Relaxed crystal structures

CrMnFeC (Pna21), relaxed in r2SCAN:
{"group": "Pna2_1", "cell": {"a": 5.223, "b": 4.566, "c": 6.677}, "sites": [["Mn", "4a", 0.0359, 0.8452, 0.25], ["Cr", "4a", 0.1837, 0.3378, 0.065], ["Fe", "4a", 0.1779, 0.3445, 0.4412], ["C", "4a", 0.8825, 0.4323, 0.2593]]}
